Relaxed structures from a DFT study of a neutral C atom on Si's site in H-covered Si(001)-2×1, strained by −1.5% in its plane

They can include metastable forms and reference structures, such as a clean host or a free molecule. Learned potentials proposed many of the starting structures, and made any amorphous part.

A slab (CH48Si223), relaxed in r2SCAN+rVV10 with the first 64 atoms held:
272
Lattice="15.1441 0 0 0 15.1441 0 0 0 32.5" pbc="T T F"
H 1.122 1.893 6
H 2.664 1.893 6
H 4.908 1.893 6
H 6.45 1.893 6
H 8.694 1.893 6
H 10.236 1.893 6
H 12.48 1.893 6
H 14.022 1.893 6
H 1.122 5.679 6
H 2.664 5.679 6
H 4.908 5.679 6
H 6.45 5.679 6
H 8.694 5.679 6
H 10.236 5.679 6
H 12.48 5.679 6
H 14.022 5.679 6
H 1.122 9.465 6
H 2.664 9.465 6
H 4.908 9.465 6
H 6.45 9.465 6
H 8.694 9.465 6
H 10.236 9.465 6
H 12.48 9.465 6
H 14.022 9.465 6
H 1.122 13.251 6
H 2.664 13.251 6
H 4.908 13.251 6
H 6.45 13.251 6
H 8.694 13.251 6
H 10.236 13.251 6
H 12.48 13.251 6
H 14.022 13.251 6
Si 0 1.893 6.98
Si 3.786 1.893 6.98
Si 7.572 1.893 6.98
Si 11.358 1.893 6.98
Si 0 5.679 6.98
Si 3.786 5.679 6.98
Si 7.572 5.679 6.98
Si 11.358 5.679 6.98
Si 0 9.465 6.98
Si 3.786 9.465 6.98
Si 7.572 9.465 6.98
Si 11.358 9.465 6.98
Si 0 13.251 6.98
Si 3.786 13.251 6.98
Si 7.572 13.251 6.98
Si 11.358 13.251 6.98
Si 0 0 8.354
Si 3.786 0 8.354
Si 7.572 0 8.354
Si 11.358 0 8.354
Si 0 3.786 8.354
Si 3.786 3.786 8.354
Si 7.572 3.786 8.354
Si 11.358 3.786 8.354
Si 0 7.572 8.354
Si 3.786 7.572 8.354
Si 7.572 7.572 8.354
Si 11.358 7.572 8.354
Si 0 11.358 8.354
Si 3.786 11.358 8.354
Si 7.572 11.358 8.354
Si 11.358 11.358 8.354
Si 1.893 0 9.721
Si 5.679 0 9.729
Si 9.465 0 9.722
Si 13.251 0 9.729
Si 1.893 3.786 9.722
Si 5.679 3.785 9.73
Si 9.465 3.786 9.723
Si 13.252 3.785 9.73
Si 1.893 7.572 9.723
Si 5.679 7.572 9.73
Si 9.465 7.572 9.723
Si 13.251 7.572 9.73
Si 1.893 11.358 9.722
Si 5.679 11.359 9.73
Si 9.465 11.359 9.723
Si 13.252 11.359 9.73
Si 1.893 1.892 11.091
Si 5.678 1.892 11.106
Si 9.465 1.892 11.094
Si 13.252 1.891 11.106
Si 1.893 5.678 11.093
Si 5.678 5.679 11.106
Si 9.465 5.679 11.094
Si 13.252 5.678 11.106
Si 1.893 9.466 11.093
Si 5.678 9.466 11.106
Si 9.465 9.466 11.094
Si 13.252 9.466 11.106
Si 1.893 13.252 11.091
Si 5.678 13.252 11.106
Si 9.465 13.252 11.094
Si 13.252 13.253 11.106
Si 0.01 1.889 12.473
Si 3.777 1.892 12.473
Si 7.579 1.891 12.473
Si 11.352 1.891 12.473
Si 0.008 5.677 12.474
Si 3.778 5.678 12.474
Si 7.579 5.678 12.473
Si 11.352 5.678 12.473
Si 0.008 9.466 12.474
Si 3.778 9.466 12.474
Si 7.579 9.466 12.473
Si 11.352 9.466 12.473
Si 0.01 13.255 12.473
Si 3.777 13.253 12.473
Si 7.579 13.253 12.473
Si 11.352 13.253 12.473
Si 3.768 0 13.85
Si 0.014 3.781 13.846
Si 3.773 3.784 13.847
Si 7.583 3.783 13.846
Si 11.348 3.784 13.846
Si 0.014 7.572 13.847
Si 3.772 7.572 13.847
Si 7.583 7.572 13.846
Si 11.348 7.572 13.846
Si 0.014 11.362 13.846
Si 3.773 11.361 13.847
Si 7.583 11.36 13.846
Si 11.348 11.361 13.846
Si 0.018 0 13.854
Si 7.582 0 13.85
Si 11.348 0 13.85
Si 5.673 0 15.197
Si 9.465 0 15.247
Si 13.255 0 15.2
Si 1.892 3.781 15.247
Si 5.677 3.783 15.197
Si 9.465 3.782 15.242
Si 13.254 3.779 15.196
Si 1.893 7.572 15.248
Si 5.677 7.572 15.195
Si 9.466 7.572 15.241
Si 13.253 7.572 15.196
Si 1.892 11.363 15.247
Si 5.677 11.362 15.197
Si 9.465 11.362 15.242
Si 13.254 11.365 15.196
Si 1.896 0 15.262
Si 1.895 1.897 16.646
Si 5.672 1.89 16.564
Si 9.464 1.893 16.632
Si 13.253 1.89 16.568
Si 1.891 5.674 16.627
Si 5.676 5.677 16.558
Si 9.466 5.676 16.621
Si 13.258 5.674 16.555
Si 1.891 9.47 16.627
Si 5.676 9.467 16.558
Si 9.466 9.468 16.621
Si 13.258 9.47 16.555
Si 1.895 13.247 16.646
Si 5.672 13.254 16.564
Si 9.464 13.251 16.632
Si 13.253 13.254 16.568
Si 3.826 1.9 17.99
Si 7.531 1.887 17.967
Si 11.393 1.886 17.974
Si 15.107 1.896 17.984
Si 3.818 5.674 17.966
Si 7.537 5.676 17.958
Si 11.398 5.669 17.953
Si 15.111 5.676 17.971
Si 3.818 9.47 17.966
Si 7.537 9.468 17.958
Si 11.398 9.475 17.954
Si 15.111 9.468 17.971
Si 3.826 13.244 17.99
Si 15.107 13.248 17.984
Si 7.531 13.258 17.967
Si 11.393 13.257 17.973
Si 7.51 3.782 19.332
Si 11.413 3.783 19.34
Si 3.825 7.572 19.327
Si 7.522 7.572 19.324
Si 11.429 7.572 19.305
Si 15.102 7.572 19.341
Si 7.51 11.362 19.332
Si 11.413 11.361 19.34
Si 3.837 0 19.358
Si 7.521 0 19.351
Si 11.398 0 19.361
Si 15.091 0 19.356
Si 3.846 3.799 19.367
Si 15.09 3.792 19.36
Si 3.846 11.345 19.367
Si 15.09 11.352 19.36
Si 1.891 0 20.63
Si 9.453 0 20.644
Si 1.894 3.79 20.631
Si 9.456 3.759 20.59
Si 1.896 7.572 20.621
Si 9.488 7.572 20.56
Si 1.894 11.354 20.631
Si 9.456 11.385 20.59
Si 5.684 0 20.827
Si 13.245 0 20.826
Si 5.699 3.812 20.842
Si 13.24 3.797 20.832
Si 5.668 7.572 20.782
Si 13.253 7.572 20.797
Si 5.699 11.333 20.842
Si 13.24 11.347 20.832
Si 9.475 5.668 21.878
Si 9.475 9.475 21.878
Si 1.891 1.895 21.969
Si 9.454 1.902 21.977
Si 1.898 5.684 21.969
Si 1.898 9.46 21.969
Si 1.891 13.25 21.969
Si 9.453 13.242 21.977
Si 5.683 1.904 22.228
Si 13.242 1.898 22.234
Si 5.72 5.73 22.244
Si 13.234 5.706 22.233
Si 5.72 9.414 22.243
Si 13.234 9.438 22.233
Si 5.683 13.241 22.228
Si 13.242 13.246 22.234
Si 11.203 5.702 23.446
Si 7.77 5.911 23.441
Si 7.77 9.233 23.441
Si 11.203 9.442 23.446
Si 0.101 1.895 23.478
Si 3.683 1.896 23.474
Si 11.243 1.904 23.486
Si 7.669 1.955 23.494
Si 0.1 5.686 23.474
Si 3.698 5.69 23.472
Si 0.101 9.458 23.473
Si 3.698 9.454 23.472
Si 0.101 13.249 23.478
Si 3.683 13.248 23.474
Si 7.669 13.189 23.494
Si 11.243 13.241 23.486
C 8.297 7.572 24.299
Si 10.254 7.572 24.531
Si 0.694 0 24.718
Si 3.094 0 24.716
Si 8.249 0 24.716
Si 10.65 0 24.718
Si 0.697 3.792 24.714
Si 3.098 3.794 24.711
Si 10.649 3.817 24.705
Si 8.255 3.933 24.692
Si 0.693 7.572 24.724
Si 3.089 7.572 24.723
Si 8.254 11.211 24.692
Si 3.098 11.35 24.711
Si 10.648 11.328 24.705
Si 0.697 11.351 24.714
H 7.891 7.572 25.32
H 10.51 7.572 26.001
H 0.137 0 26.103
H 3.654 0 26.099
H 7.705 0 26.107
H 11.204 0 26.104
H 0.143 3.795 26.1
H 3.654 3.792 26.097
H 11.214 3.849 26.087
H 7.701 3.917 26.08
H 0.129 7.572 26.106
H 3.653 7.572 26.106
H 7.701 11.226 26.08
H 0.143 11.348 26.1
H 11.213 11.296 26.087
H 3.654 11.352 26.097

A slab (CH48Si223), relaxed in r2SCAN+rVV10 with the first 64 atoms held:
272
Lattice="15.1441 0 0 0 15.1441 0 0 0 32.5" pbc="T T F"
H 1.122 1.893 6
H 2.664 1.893 6
H 4.908 1.893 6
H 6.45 1.893 6
H 8.694 1.893 6
H 10.236 1.893 6
H 12.48 1.893 6
H 14.022 1.893 6
H 1.122 5.679 6
H 2.664 5.679 6
H 4.908 5.679 6
H 6.45 5.679 6
H 8.694 5.679 6
H 10.236 5.679 6
H 12.48 5.679 6
H 14.022 5.679 6
H 1.122 9.465 6
H 2.664 9.465 6
H 4.908 9.465 6
H 6.45 9.465 6
H 8.694 9.465 6
H 10.236 9.465 6
H 12.48 9.465 6
H 14.022 9.465 6
H 1.122 13.251 6
H 2.664 13.251 6
H 4.908 13.251 6
H 6.45 13.251 6
H 8.694 13.251 6
H 10.236 13.251 6
H 12.48 13.251 6
H 14.022 13.251 6
Si 0 1.893 6.98
Si 3.786 1.893 6.98
Si 7.572 1.893 6.98
Si 11.358 1.893 6.98
Si 0 5.679 6.98
Si 3.786 5.679 6.98
Si 7.572 5.679 6.98
Si 11.358 5.679 6.98
Si 0 9.465 6.98
Si 3.786 9.465 6.98
Si 7.572 9.465 6.98
Si 11.358 9.465 6.98
Si 0 13.251 6.98
Si 3.786 13.251 6.98
Si 7.572 13.251 6.98
Si 11.358 13.251 6.98
Si 0 0 8.354
Si 3.786 0 8.354
Si 7.572 0 8.354
Si 11.358 0 8.354
Si 0 3.786 8.354
Si 3.786 3.786 8.354
Si 7.572 3.786 8.354
Si 11.358 3.786 8.354
Si 0 7.572 8.354
Si 3.786 7.572 8.354
Si 7.572 7.572 8.354
Si 11.358 7.572 8.354
Si 0 11.358 8.354
Si 3.786 11.358 8.354
Si 7.572 11.358 8.354
Si 11.358 11.358 8.354
Si 1.892 -0.001 9.723
Si 5.679 0 9.729
Si 9.466 -0.001 9.723
Si 13.252 -0.001 9.729
Si 1.892 3.786 9.723
Si 5.679 3.786 9.729
Si 9.465 3.786 9.723
Si 13.252 3.786 9.729
Si 1.892 7.572 9.723
Si 5.679 7.572 9.729
Si 9.465 7.572 9.723
Si 13.252 7.572 9.729
Si 1.892 11.359 9.723
Si 5.679 11.358 9.729
Si 9.466 11.359 9.723
Si 13.252 11.359 9.729
Si 1.891 1.893 11.092
Si 5.678 1.892 11.105
Si 9.466 1.893 11.093
Si 13.252 1.893 11.104
Si 1.891 5.679 11.094
Si 5.679 5.679 11.106
Si 9.466 5.679 11.093
Si 13.253 5.679 11.105
Si 1.891 9.465 11.092
Si 5.678 9.466 11.105
Si 9.466 9.465 11.093
Si 13.252 9.465 11.104
Si 1.888 13.251 11.095
Si 5.679 13.251 11.106
Si 9.468 13.251 11.095
Si 13.256 13.251 11.107
Si 0.006 1.893 12.474
Si 3.776 1.893 12.471
Si 7.58 1.892 12.471
Si 11.353 1.893 12.472
Si 0.006 5.679 12.477
Si 3.777 5.679 12.472
Si 7.58 5.679 12.472
Si 11.353 5.679 12.473
Si 0.006 9.465 12.474
Si 3.776 9.466 12.471
Si 7.58 9.466 12.471
Si 11.353 9.465 12.472
Si 0.007 13.251 12.485
Si 3.775 13.251 12.47
Si 7.581 13.251 12.473
Si 11.357 13.251 12.474
Si 3.768 -0.001 13.844
Si 7.585 0 13.847
Si 11.353 0.001 13.847
Si 3.772 3.785 13.845
Si 7.585 3.785 13.845
Si 11.35 3.786 13.846
Si 3.772 7.573 13.845
Si 7.585 7.573 13.844
Si 11.35 7.573 13.846
Si 3.768 11.36 13.845
Si 7.585 11.358 13.847
Si 11.353 11.358 13.847
Si 0.009 0.006 13.856
Si 0.011 3.784 13.85
Si 0.011 7.574 13.85
Si 0.009 11.352 13.856
Si 9.472 -0.001 15.24
Si 13.249 0.006 15.211
Si 1.893 3.784 15.247
Si 5.678 3.784 15.191
Si 9.468 3.785 15.24
Si 13.252 3.784 15.203
Si 1.893 7.574 15.247
Si 5.678 7.574 15.191
Si 9.468 7.573 15.24
Si 13.252 7.574 15.203
Si 5.674 11.36 15.189
Si 9.472 11.359 15.24
Si 13.249 11.352 15.212
Si 5.674 15.143 15.189
Si 1.892 0.005 15.253
Si 1.892 11.353 15.253
Si 1.901 1.899 16.642
Si 5.674 1.889 16.553
Si 9.474 1.891 16.622
Si 13.249 1.9 16.583
Si 1.893 5.679 16.627
Si 5.679 5.679 16.552
Si 9.469 5.679 16.62
Si 13.256 5.679 16.565
Si 1.901 9.459 16.642
Si 5.674 9.469 16.553
Si 9.474 9.467 16.622
Si 13.249 9.458 16.583
Si 1.875 13.251 16.629
Si 5.67 13.251 16.553
Si 9.469 13.251 16.624
Si 13.247 13.251 16.57
Si 7.54 1.879 17.944
Si 7.54 9.479 17.944
Si 7.534 13.251 17.949
Si 3.834 1.906 17.984
Si 11.384 1.901 17.991
Si 15.117 1.896 17.984
Si 3.823 5.679 17.962
Si 7.54 5.679 17.952
Si 11.395 5.679 17.965
Si 15.115 5.679 17.974
Si 3.834 9.452 17.984
Si 11.384 9.457 17.991
Si 15.117 9.462 17.984
Si 3.805 13.251 17.954
Si 11.39 13.251 17.979
Si 15.097 13.251 17.986
Si 7.526 3.771 19.305
Si 7.526 7.588 19.304
Si 3.819 11.364 19.332
Si 7.516 11.366 19.325
Si 3.819 15.138 19.332
Si 7.516 15.137 19.325
Si 11.4 0 19.358
Si 15.078 0.004 19.362
Si 3.866 3.809 19.361
Si 11.404 3.806 19.361
Si 15.116 3.793 19.356
Si 3.865 7.549 19.361
Si 11.404 7.552 19.361
Si 15.116 7.566 19.356
Si 11.4 11.358 19.358
Si 15.078 11.355 19.362
Si 1.884 0 20.623
Si 1.923 3.797 20.632
Si 9.438 3.802 20.612
Si 1.922 7.561 20.632
Si 9.438 7.556 20.612
Si 1.884 11.358 20.623
Si 9.447 11.369 20.617
Si 9.447 15.133 20.617
Si 13.234 0.01 20.843
Si 5.731 3.816 20.821
Si 13.263 3.785 20.812
Si 5.731 7.542 20.821
Si 13.263 7.573 20.812
Si 13.234 11.348 20.843
Si 5.667 11.373 20.781
Si 5.667 15.129 20.781
Si 9.438 1.895 21.93
Si 9.438 9.463 21.93
Si 1.888 1.895 21.96
Si 2.021 5.679 21.987
Si 9.302 5.679 21.984
Si 1.888 9.463 21.96
Si 1.878 13.251 21.963
Si 9.441 13.251 21.975
Si 5.658 1.883 22.161
Si 13.284 5.679 22.205
Si 5.658 9.475 22.161
Si 5.669 13.251 22.208
Si 13.229 13.251 22.245
Si 13.229 1.917 22.253
Si 6.017 5.679 22.284
Si 13.229 9.442 22.253
C 7.775 5.679 23.195
Si 3.69 1.889 23.449
Si 7.628 1.987 23.408
Si 11.225 5.679 23.385
Si 7.628 9.371 23.408
Si 3.69 9.469 23.449
Si 0.108 1.908 23.483
Si 11.194 1.928 23.475
Si 0.173 5.679 23.458
Si 3.887 5.679 23.484
Si 11.194 9.43 23.475
Si 0.107 9.45 23.483
Si 0.095 13.251 23.481
Si 3.675 13.251 23.46
Si 7.649 13.251 23.485
Si 11.222 13.251 23.495
Si 8.116 4.127 24.328
Si 8.116 7.231 24.328
Si 10.501 3.861 24.631
Si 10.501 7.497 24.631
Si 0.699 0.005 24.714
Si 3.099 0.003 24.703
Si 10.619 0.025 24.713
Si 8.22 0.075 24.7
Si 0.762 3.798 24.712
Si 3.168 3.795 24.699
Si 0.762 7.561 24.712
Si 3.168 7.563 24.699
Si 8.22 11.283 24.7
Si 10.619 11.333 24.713
Si 0.699 11.353 24.714
Si 3.099 11.355 24.703
H 7.433 4.334 25.639
H 7.434 7.024 25.639
H 0.149 0.007 26.102
H 3.665 0.004 26.084
H 11.164 0.039 26.102
H 7.661 0.07 26.084
H 3.711 3.739 26.089
H 0.219 3.814 26.103
H 10.896 3.887 26.07
H 0.219 7.544 26.103
H 10.896 7.471 26.07
H 3.712 7.62 26.088
H 7.661 11.288 26.084
H 11.164 11.319 26.102
H 0.149 11.351 26.102
H 3.665 11.354 26.084

A slab (CH48Si223), relaxed in r2SCAN+rVV10 with the first 64 atoms held:
272
Lattice="15.1441 0 0 0 15.1441 0 0 0 32.5" pbc="T T F"
H 1.122 1.893 6
H 2.664 1.893 6
H 4.908 1.893 6
H 6.45 1.893 6
H 8.694 1.893 6
H 10.236 1.893 6
H 12.48 1.893 6
H 14.022 1.893 6
H 1.122 5.679 6
H 2.664 5.679 6
H 4.908 5.679 6
H 6.45 5.679 6
H 8.694 5.679 6
H 10.236 5.679 6
H 12.48 5.679 6
H 14.022 5.679 6
H 1.122 9.465 6
H 2.664 9.465 6
H 4.908 9.465 6
H 6.45 9.465 6
H 8.694 9.465 6
H 10.236 9.465 6
H 12.48 9.465 6
H 14.022 9.465 6
H 1.122 13.251 6
H 2.664 13.251 6
H 4.908 13.251 6
H 6.45 13.251 6
H 8.694 13.251 6
H 10.236 13.251 6
H 12.48 13.251 6
H 14.022 13.251 6
Si 0 1.893 6.98
Si 3.786 1.893 6.98
Si 7.572 1.893 6.98
Si 11.358 1.893 6.98
Si 0 5.679 6.98
Si 3.786 5.679 6.98
Si 7.572 5.679 6.98
Si 11.358 5.679 6.98
Si 0 9.465 6.98
Si 3.786 9.465 6.98
Si 7.572 9.465 6.98
Si 11.358 9.465 6.98
Si 0 13.251 6.98
Si 3.786 13.251 6.98
Si 7.572 13.251 6.98
Si 11.358 13.251 6.98
Si 0 0 8.354
Si 3.786 0 8.354
Si 7.572 0 8.354
Si 11.358 0 8.354
Si 0 3.786 8.354
Si 3.786 3.786 8.354
Si 7.572 3.786 8.354
Si 11.358 3.786 8.354
Si 0 7.572 8.354
Si 3.786 7.572 8.354
Si 7.572 7.572 8.354
Si 11.358 7.572 8.354
Si 0 11.358 8.354
Si 3.786 11.358 8.354
Si 7.572 11.358 8.354
Si 11.358 11.358 8.354
Si 1.893 0 9.722
Si 5.679 -0.001 9.73
Si 9.465 0 9.722
Si 1.893 3.786 9.722
Si 5.679 3.785 9.73
Si 9.465 3.786 9.722
Si 13.251 3.786 9.729
Si 1.893 7.572 9.722
Si 5.679 7.573 9.73
Si 9.465 7.572 9.722
Si 13.251 7.572 9.729
Si 1.893 11.359 9.722
Si 5.679 11.359 9.73
Si 9.465 11.359 9.722
Si 13.251 11.362 9.731
Si 13.251 15.14 9.731
Si 1.893 1.893 11.091
Si 5.679 1.892 11.106
Si 9.465 1.893 11.091
Si 13.251 1.891 11.103
Si 1.893 5.679 11.091
Si 5.679 5.679 11.105
Si 9.466 5.679 11.091
Si 13.251 5.679 11.105
Si 1.893 9.466 11.091
Si 5.679 9.466 11.106
Si 9.465 9.466 11.091
Si 13.251 9.467 11.103
Si 1.893 13.251 11.093
Si 5.679 13.251 11.11
Si 9.465 13.251 11.093
Si 13.251 13.251 11.117
Si 0.007 1.891 12.47
Si 3.777 1.892 12.472
Si 7.581 1.892 12.472
Si 11.351 1.891 12.47
Si 0.008 5.679 12.472
Si 3.778 5.679 12.471
Si 7.581 5.679 12.471
Si 11.35 5.679 12.472
Si 0.007 9.467 12.47
Si 3.777 9.466 12.472
Si 7.581 9.466 12.472
Si 11.351 9.467 12.47
Si 0.015 13.251 12.482
Si 3.776 13.251 12.476
Si 7.582 13.251 12.476
Si 11.344 13.251 12.482
Si 3.771 0.002 13.849
Si 7.588 0.001 13.849
Si 0.012 3.783 13.843
Si 3.773 3.786 13.845
Si 7.586 3.785 13.845
Si 11.347 3.784 13.843
Si 0.011 7.574 13.843
Si 3.773 7.573 13.845
Si 7.586 7.572 13.845
Si 11.347 7.575 13.843
Si 3.771 11.357 13.849
Si 7.588 11.357 13.849
Si 0.018 0.004 13.853
Si 11.34 0.005 13.853
Si 0.018 11.353 13.853
Si 11.34 11.354 13.853
Si 5.679 0.002 15.192
Si 1.891 3.783 15.242
Si 5.679 3.786 15.191
Si 9.468 3.783 15.242
Si 13.251 3.783 15.192
Si 1.891 7.575 15.242
Si 5.679 7.572 15.191
Si 9.468 7.575 15.242
Si 13.251 7.575 15.192
Si 5.679 11.356 15.192
Si 13.251 11.362 15.194
Si 13.251 15.141 15.194
Si 1.897 0.011 15.26
Si 9.461 0.011 15.26
Si 1.897 11.348 15.26
Si 9.461 11.348 15.26
Si 5.679 1.895 16.557
Si 13.251 1.888 16.554
Si 1.884 5.679 16.617
Si 5.679 5.679 16.553
Si 9.474 5.679 16.617
Si 13.251 5.679 16.552
Si 5.679 9.464 16.557
Si 13.251 9.47 16.554
Si 1.882 13.251 16.631
Si 5.679 13.251 16.55
Si 9.477 13.251 16.631
Si 13.251 13.251 16.564
Si 1.906 1.909 16.651
Si 9.452 1.909 16.651
Si 1.906 9.449 16.651
Si 9.453 9.45 16.651
Si 3.812 5.679 17.948
Si 7.547 5.679 17.948
Si 3.817 13.251 17.95
Si 7.542 13.251 17.95
Si 3.847 1.918 17.993
Si 7.511 1.918 17.993
Si 11.399 1.889 17.967
Si 15.104 1.889 17.967
Si 11.398 5.679 17.962
Si 15.104 5.679 17.962
Si 3.847 9.44 17.992
Si 7.511 9.44 17.992
Si 11.399 9.469 17.967
Si 15.104 9.47 17.967
Si 11.402 13.251 17.983
Si 15.1 13.251 17.983
Si 11.419 3.783 19.332
Si 15.083 3.783 19.332
Si 11.419 7.575 19.332
Si 15.083 7.575 19.332
Si 3.831 11.36 19.323
Si 7.527 11.361 19.323
Si 3.831 15.142 19.323
Si 7.527 15.142 19.323
Si 11.418 0.004 19.356
Si 15.084 0.004 19.356
Si 3.875 3.83 19.37
Si 7.483 3.83 19.37
Si 3.875 7.528 19.37
Si 7.483 7.529 19.37
Si 11.418 11.354 19.356
Si 15.084 11.354 19.356
Si 1.895 3.776 20.575
Si 9.463 3.776 20.575
Si 1.895 7.582 20.575
Si 9.463 7.582 20.575
Si 1.895 11.361 20.611
Si 9.463 11.362 20.611
Si 1.895 15.141 20.611
Si 9.463 15.141 20.611
Si 5.679 0.025 20.768
Si 13.251 0.017 20.85
Si 13.251 3.788 20.819
Si 13.251 7.57 20.819
Si 5.679 11.333 20.768
Si 13.251 11.341 20.85
Si 5.679 4.036 20.926
Si 5.679 7.322 20.926
Si 1.906 1.895 21.937
Si 9.452 1.895 21.937
Si 1.971 5.679 21.876
Si 9.387 5.679 21.876
Si 1.906 9.463 21.937
Si 9.452 9.463 21.937
Si 1.893 13.251 21.957
Si 9.465 13.251 21.957
Si 5.679 1.959 22.145
C 5.679 5.679 22.072
Si 5.679 9.399 22.145
Si 13.251 5.679 22.228
Si 5.679 13.251 22.187
Si 13.251 13.251 22.242
Si 13.251 1.925 22.268
Si 13.251 9.433 22.268
Si 3.979 5.679 23.135
Si 7.38 5.679 23.135
Si 3.721 1.875 23.415
Si 7.637 1.875 23.415
Si 0.188 5.679 23.414
Si 11.17 5.679 23.414
Si 3.721 9.483 23.415
Si 7.637 9.483 23.415
Si 0.151 1.923 23.485
Si 11.207 1.924 23.485
Si 0.151 9.434 23.485
Si 11.207 9.435 23.485
Si 0.116 13.251 23.482
Si 3.694 13.251 23.452
Si 7.664 13.251 23.452
Si 11.242 13.251 23.482
Si 3.303 3.872 24.526
Si 8.056 3.872 24.526
Si 3.303 7.486 24.525
Si 8.055 7.486 24.525
Si 0.726 0.011 24.71
Si 3.125 0.007 24.694
Si 8.233 0.007 24.695
Si 10.632 0.011 24.71
Si 0.886 3.834 24.654
Si 10.473 3.834 24.654
Si 0.886 7.524 24.654
Si 10.472 7.524 24.654
Si 0.726 11.347 24.71
Si 10.632 11.347 24.71
Si 3.125 11.351 24.694
Si 8.233 11.351 24.695
H 3.89 3.93 25.898
H 7.468 3.93 25.898
H 3.891 7.428 25.897
H 7.467 7.428 25.898
H 0.183 0.015 26.101
H 3.702 0.015 26.071
H 7.656 0.014 26.071
H 11.176 0.015 26.101
H 0.432 3.866 26.076
H 10.927 3.866 26.076
H 0.433 7.492 26.076
H 10.926 7.492 26.076
H 0.183 11.343 26.101
H 3.702 11.344 26.071
H 7.656 11.343 26.071
H 11.176 11.343 26.1
